Relaxed point defects in PdGe64 (R-3m)

Each is one defect in a periodic cell, named by the atoms that it adds and removes. Nearby atoms may have rearranged, and its site needn't be the most stable one. Unless it was free, the lattice is the bulk crystal's, which may come from another functional.

One interstitial Na atom (Ge128NaPd2, charge +1), relaxed in r2SCAN:
131
Lattice="8.0602 -4.6536 13.1438 -8.0602 -4.6536 13.1438 0 -9.3071 -13.1438" pbc="T T T"
Ge -0.009 -9.297 -9.53
Ge -0.004 -9.297 -7.06
Ge -2.013 -10.445 -6.2
Ge 1.998 -10.449 -6.208
Ge -0.011 -6.979 -6.2
Ge -2.027 -10.445 -3.741
Ge 2.017 -10.449 -3.75
Ge -0.009 -6.991 -3.74
Ge -4.039 -11.622 -2.935
Ge 4.023 -11.623 -2.938
Ge -0.008 -11.525 -2.855
Ge -2.012 -8.141 -2.867
Ge 1.987 -8.145 -2.874
Ge -0.01 -4.659 -2.934
Ge -3.978 -11.595 -0.488
Ge 3.984 -11.6 -0.488
Ge -0.002 -4.714 -0.486
Ge -0.001 -11.615 -0.403
Ge 2.001 -8.153 -0.415
Ge -2.017 -8.148 -0.408
Pd 8.057 -13.956 0.001
Ge -2.016 -12.786 0.385
Ge 2.009 -12.782 0.388
Ge -5.942 -12.71 0.406
Ge 5.933 -12.73 0.407
Ge -4.04 -9.295 0.388
Ge -0.012 -9.299 0.438
Ge 4.019 -9.298 0.388
Ge -2.03 -5.814 0.376
Ge 2.016 -5.82 0.371
Ge -0.02 -2.457 0.408
Ge -2.022 -12.798 2.839
Ge 2.016 -12.797 2.842
Ge -4.044 -9.308 2.844
Ge 4.033 -9.309 2.842
Ge -2.043 -5.784 2.819
Ge 2.04 -5.787 2.811
Ge -6.024 -12.774 2.855
Ge 6.014 -12.776 2.853
Ge -0.008 -9.31 2.905
Ge -0.008 -2.35 2.856
Ge -0.002 -6.916 3.541
Ge -0.007 -13.955 3.644
Ge -4.044 -6.973 3.637
Ge 4.034 -6.972 3.634
Ge -4.034 -13.941 3.694
Ge 4.017 -13.942 3.693
Ge -6.051 -10.46 3.694
Ge -2.055 -10.482 3.676
Ge 2.034 -10.479 3.675
Ge 6.031 -10.461 3.691
Ge -2.026 -3.478 3.692
Ge 2.005 -3.483 3.688
Ge 0.044 -6.768 5.945
Ge -4.033 -13.967 6.148
Ge 0 -13.992 6.095
Ge 4.024 -13.959 6.146
Ge -2.129 -10.563 6.136
Ge -6.06 -10.457 6.148
Ge 2.105 -10.541 6.13
Ge 6.044 -10.461 6.145
Ge -4.087 -6.945 6.088
Ge 4.101 -6.942 6.084
Ge -2.044 -3.463 6.144
Ge 2.029 -3.467 6.141
Pd -0.024 -9.173 6.34
Ge -2.018 -15.113 6.959
Ge 2.01 -15.117 6.954
Ge -4.11 -11.672 7.017
Ge -0.019 -11.707 6.98
Ge 4.074 -11.658 7.015
Ge -6.06 -8.133 6.959
Ge -2.189 -8.149 6.978
Ge 2.165 -8.113 6.958
Ge 6.058 -8.136 6.952
Ge -4.043 -4.642 6.963
Ge 4.026 -4.642 6.961
Ge -0.012 -4.526 7.001
Na -0.011 -7.004 8.547
Ge -2.013 -15.114 9.412
Ge 2.007 -15.113 9.406
Ge -0.007 -11.671 9.428
Ge -6.063 -8.134 9.414
Ge 6.052 -8.136 9.405
Ge -4.044 -4.651 9.416
Ge 4.033 -4.652 9.414
Ge -4.047 -11.659 9.466
Ge 4.029 -11.654 9.467
Ge -2.158 -8.206 9.487
Ge 2.139 -8.196 9.477
Ge -0.008 -4.528 9.521
Ge -0.01 -9.351 10.246
Ge -0.005 -16.25 10.254
Ge -2.023 -12.802 10.271
Ge 2.002 -12.803 10.271
Ge -4.129 -9.347 10.306
Ge 4.104 -9.34 10.301
Ge -6.032 -5.824 10.264
Ge -2.064 -5.804 10.294
Ge 2.041 -5.799 10.294
Ge 6.015 -5.828 10.262
Ge 0.011 -16.151 12.703
Ge -2.028 -12.788 12.726
Ge 2.008 -12.793 12.727
Ge -4.034 -9.31 12.745
Ge -0.005 -9.307 12.705
Ge 4.022 -9.309 12.745
Ge -5.944 -5.871 12.708
Ge 5.936 -5.89 12.709
Ge -2.021 -5.812 12.744
Ge 2 -5.807 12.744
Ge -2.017 -10.464 13.535
Ge 1.999 -10.467 13.53
Ge -0.012 -6.98 13.534
Ge -0.016 -13.89 13.595
Ge -3.999 -7.001 13.604
Ge 3.967 -7 13.599
Ge -0.006 -13.947 16.044
Ge -2.004 -10.455 15.994
Ge 2 -10.459 15.989
Ge -0.005 -6.984 15.995
Ge 4.013 -6.973 16.047
Ge -4.026 -6.973 16.053
Ge -0.006 -11.614 16.844
Ge 1.994 -8.142 16.845
Ge -2.011 -8.139 16.852
Ge 0.002 -11.613 19.304
Ge -2.007 -8.14 19.312
Ge 1.998 -8.143 19.305
Ge -0.008 -9.297 20.165
Ge -0.006 -9.302 22.636
